Relaxed structures: R-3m Ba3P2O8(0001) on P63mc AlN(11-20)

2 cells of Ba3P2O8(0001) on 2 of AlN(11-20), with [1-210] along [1-100]; the film is strained by +3.0% and −3.6% in the plane and +0.6% along its normal. The learned potential PET-MAD placed the film on the substrate, for up to three pairs of terminations. DFT then relaxed up to 6 Å on each side of the interface, with the rest of the substrate held and the rest of the film rigid, and the same atoms of each slab alone.

The strained slab of R-3m Ba3P2O8(0001) alone (18 Ba, 48 O and 12 P atoms), relaxed in r2SCAN+rVV10:
78
Lattice="0 5.3721 0 -9.9436 0 0 0 0 33.6" pbc="T T F"
Ba -2.73 2.566 7.29
Ba -7.702 5.251 7.289
O -5.131 1.13 7.655
O -0.156 1.312 7.653
O -0.159 3.816 7.656
O -5.127 3.999 7.654
O -7.929 2.566 7.798
O -2.957 5.253 7.798
P -9.416 2.564 8.241
P -4.444 5.251 8.241
O -9.527 2.562 9.78
Ba -6.037 2.566 9.76
O -2.715 2.564 9.817
O -7.687 5.249 9.817
O -4.555 5.25 9.78
Ba -1.065 5.253 9.76
P -2.75 2.565 11.358
P -7.722 5.25 11.358
O -4.224 2.565 11.843
O -9.196 5.25 11.843
O -7.005 1.135 11.897
O -2.033 1.308 11.898
O -2.034 3.822 11.898
O -7.005 3.994 11.898
Ba -9.423 2.565 12.419
Ba -4.451 5.251 12.419
Ba -6.128 2.563 14.167
Ba -1.157 5.249 14.167
O -8.522 1.131 14.687
O -3.541 1.312 14.683
O -3.55 3.817 14.687
O -8.513 3.998 14.683
O -1.352 2.559 14.755
O -6.324 5.245 14.755
P -2.829 2.565 15.239
P -7.801 5.251 15.239
Ba -9.433 2.564 16.797
O -6.043 2.56 16.822
O -2.875 2.565 16.773
O -1.071 5.246 16.822
O -7.847 5.251 16.773
Ba -4.461 5.25 16.797
P -6.091 2.562 18.356
P -1.119 5.248 18.356
O -7.568 2.57 18.839
O -2.596 5.256 18.839
O -0.406 1.128 18.912
O -5.371 1.309 18.91
O -5.378 3.814 18.912
O -0.4 3.995 18.91
Ba -2.794 2.565 19.43
Ba -7.766 5.251 19.43
Ba -9.443 2.563 21.177
Ba -4.471 5.249 21.177
O -1.893 1.131 21.698
O -6.856 1.312 21.693
O -6.865 3.817 21.698
O -1.884 3.998 21.693
O -4.667 2.559 21.765
O -9.639 5.245 21.765
P -6.145 2.565 22.241
P -1.173 5.251 22.241
O -9.325 2.558 23.802
O -6.187 2.564 23.781
Ba -2.849 2.566 23.835
O -4.353 5.244 23.802
Ba -7.821 5.252 23.835
O -1.215 5.25 23.781
P -9.423 2.563 25.343
P -4.452 5.25 25.343
O -0.965 2.563 25.793
O -5.936 5.249 25.793
O -3.765 1.131 25.922
O -8.733 1.315 25.927
O -8.737 3.817 25.922
O -3.762 4.001 25.927
Ba -6.16 2.564 26.315
Ba -1.188 5.25 26.315
